Relaxed structures from a DFT study of Si substituting for Al at the Σ5 (210)[001] symmetric tilt grain boundary in L12 Al3Sc

They can include metastable forms and reference structures, such as a clean host or a free molecule. Learned potentials proposed many of the starting structures, and made any amorphous part.

A bicrystal and its third vector (Al125Sc42Si), relaxed in r2SCAN:
168
Lattice="12.2598 0 0 0 9.1379 0.003 0.0001 0.0085 26.3227" pbc="T T T"
Al 2.043 1.532 0.21
Al 6.129 1.53 0.21
Al 10.216 1.53 0.21
Sc 0 8.474 0.868
Sc 4.086 8.474 0.868
Sc 8.173 8.472 0.868
Al 2.043 4.003 1.259
Al 6.13 4.001 1.258
Al 10.216 4.001 1.258
Al -0.001 2.268 1.922
Al 4.086 2.268 1.922
Al 8.173 2.266 1.922
Al 2.043 6.925 2.249
Al 6.129 6.926 2.252
Al 10.217 6.926 2.252
Al 2.043 0.462 2.858
Al 6.129 0.462 2.859
Al 10.216 0.462 2.859
Sc -0.001 5.027 2.957
Sc 4.086 5.027 2.957
Sc 8.173 5.027 2.956
Al 0.001 7.796 3.823
Al 4.085 7.796 3.823
Al 8.173 7.795 3.823
Al 2.043 3.201 3.873
Al 6.129 3.201 3.873
Al 10.216 3.201 3.873
Sc 0.001 1.388 4.74
Sc 4.085 1.388 4.74
Sc 8.173 1.386 4.741
Al 2.043 5.928 4.799
Al 6.13 5.928 4.801
Al 10.215 5.928 4.801
Al 2.043 8.689 5.641
Al 6.128 8.689 5.64
Al 10.217 8.689 5.64
Al -0.001 4.119 5.688
Al 4.086 4.119 5.688
Al 8.173 4.12 5.69
Al 2.043 2.286 6.592
Al 6.128 2.289 6.591
Al 10.217 2.289 6.591
Sc 0.002 6.862 6.589
Sc 4.083 6.862 6.589
Sc 8.172 6.865 6.587
Al 0.003 0.458 7.505
Al 4.082 0.458 7.505
Al 8.173 0.463 7.493
Al 2.043 5.031 7.53
Al 6.13 5.034 7.537
Al 10.215 5.034 7.537
Sc 0.003 3.201 8.436
Sc 4.083 3.201 8.436
Sc 8.172 3.195 8.44
Al 2.043 7.778 8.38
Al 6.12 7.804 8.381
Al 10.225 7.804 8.381
Al 2.043 1.377 9.308
Al 6.116 1.376 9.308
Al 10.229 1.376 9.308
Al 0.011 5.923 9.329
Al 4.074 5.923 9.329
Al 8.172 5.929 9.343
Sc 8.172 8.702 10.231
Al 2.043 4.147 10.287
Al 6.125 4.128 10.311
Al 10.22 4.128 10.311
Sc 0.055 8.659 10.281
Sc 4.03 8.659 10.281
Si 2.042 6.741 10.874
Al 6.129 6.794 10.903
Al 10.216 6.794 10.903
Al 4.086 2.353 11.248
Al 12.259 2.353 11.248
Al 8.172 2.334 11.253
Al 6.12 0.615 11.912
Al 10.225 0.615 11.912
Al 2.043 0.706 11.946
Sc 0.034 5.323 12.27
Sc 4.051 5.323 12.27
Sc 8.173 5.261 12.288
Al 2.043 3.123 12.946
Al 6.119 3.082 12.953
Al 10.225 3.081 12.953
Al 2.043 7.632 13.244
Al 6.126 7.641 13.346
Al 10.22 7.641 13.346
Sc 0 0.659 14.039
Sc 4.086 0.659 14.039
Sc 8.173 0.68 14.03
Al 2.043 5.193 14.421
Al 6.121 5.183 14.403
Al 10.224 5.183 14.403
Al 0.008 6.905 15.056
Al 4.078 6.905 15.056
Al 8.173 6.901 15.066
Al 2.043 2.237 15.392
Al 6.128 2.234 15.4
Al 10.218 2.234 15.4
Al 2.043 8.7 15.989
Al 6.13 8.703 16.005
Al 10.215 8.703 16.005
Sc 0 4.139 16.096
Sc 4.086 4.139 16.096
Sc 8.173 4.14 16.092
Al 0.002 1.373 16.97
Al 4.084 1.373 16.97
Al 8.173 1.374 16.97
Al 2.043 5.961 17.025
Al 6.129 5.965 17.016
Al 10.216 5.965 17.016
Al 2.043 3.239 17.943
Al 6.13 3.241 17.943
Al 10.216 3.241 17.943
Sc 0 7.779 17.875
Sc 4.085 7.779 17.875
Sc 8.173 7.78 17.878
Al 2.043 0.479 18.775
Al 6.129 0.479 18.78
Al 10.217 0.479 18.78
Al 4.087 5.049 18.833
Al 8.173 5.049 18.832
Al 12.258 5.049 18.833
Sc 0 2.308 19.733
Sc 4.086 2.308 19.733
Sc 8.173 2.308 19.733
Al 2.043 6.877 19.732
Al 6.13 6.876 19.731
Al 10.216 6.876 19.731
Al 0 8.702 20.628
Al 4.086 8.702 20.628
Al 8.173 8.703 20.628
Al 2.043 4.135 20.684
Al 6.13 4.135 20.686
Al 10.216 4.135 20.686
Al 2.043 1.374 21.52
Al 6.13 1.374 21.519
Al 10.216 1.374 21.519
Sc 0 5.972 21.585
Sc 4.086 5.972 21.585
Sc 8.173 5.972 21.586
Al 2.043 7.786 22.447
Al 6.129 7.787 22.446
Al 10.216 7.787 22.446
Al 0 3.242 22.499
Al 4.086 3.242 22.499
Al 8.173 3.241 22.5
Sc -0.001 0.473 23.36
Sc 4.087 0.473 23.36
Sc 8.173 0.472 23.36
Al 2.043 5.046 23.466
Al 6.13 5.045 23.465
Al 10.216 5.045 23.465
Al 2.043 2.371 24.072
Al 6.13 2.371 24.073
Al 10.216 2.371 24.073
Al 0 6.853 24.4
Al 4.086 6.853 24.4
Al 8.173 6.853 24.401
Al 2.043 8.589 25.061
Al 6.13 8.589 25.061
Al 10.216 8.589 25.061
Sc 0 3.925 25.452
Sc 4.086 3.925 25.452
Sc 8.173 3.927 25.451
Al 2.043 6.118 26.113
Al 6.13 6.118 26.116
Al 10.216 6.118 26.116

A bicrystal and its third vector (Al41Sc14Si), relaxed in r2SCAN:
56
Lattice="4.0866 0 0 0 9.1379 0.0057 0 0.0164 26.2708" pbc="T T T"
Al 2.043 1.52 0.222
Sc 0 8.461 0.871
Al 2.043 3.993 1.263
Al 0 2.257 1.93
Al 2.043 6.914 2.255
Al 2.043 0.453 2.867
Sc 0 5.017 2.963
Al 0 7.79 3.828
Al 2.043 3.189 3.877
Sc 0 1.377 4.76
Al 2.043 5.922 4.804
Al 0 4.113 5.691
Al 2.043 8.684 5.657
Al 2.043 2.277 6.606
Sc 0 6.862 6.594
Al 0 0.443 7.54
Al 2.043 5.028 7.53
Sc 0 3.201 8.437
Al 2.043 7.78 8.408
Al 2.043 1.365 9.328
Al 0 5.916 9.299
Al 2.043 4.159 10.277
Sc 0 8.631 10.351
Si 2.043 6.733 10.843
Al 0 2.395 11.247
Al 2.044 0.746 11.943
Sc 0 5.385 12.229
Al 2.043 3.16 12.922
Al 2.043 7.653 13.194
Sc 0 0.624 14.025
Al 2.043 5.235 14.368
Al 0 6.918 15
Al 2.043 2.226 15.347
Al 2.043 8.697 15.944
Sc 0 4.141 16.029
Al 0 1.376 16.923
Al 2.043 5.964 16.968
Sc 0 7.783 17.821
Al 2.043 3.244 17.884
Al 2.043 0.483 18.724
Al 0 5.05 18.775
Sc 0 2.314 19.682
Al 2.043 6.88 19.678
Al 2.043 4.139 20.634
Al 0 8.707 20.576
Al 2.043 1.38 21.469
Sc 0 5.977 21.532
Al 2.043 7.79 22.396
Al 0 3.246 22.45
Sc 0 0.475 23.303
Al 2.043 5.049 23.418
Al 2.043 2.371 24.027
Al 0 6.86 24.349
Al 2.043 8.6 25.011
Sc 0 3.933 25.402
Al 2.043 6.125 26.063
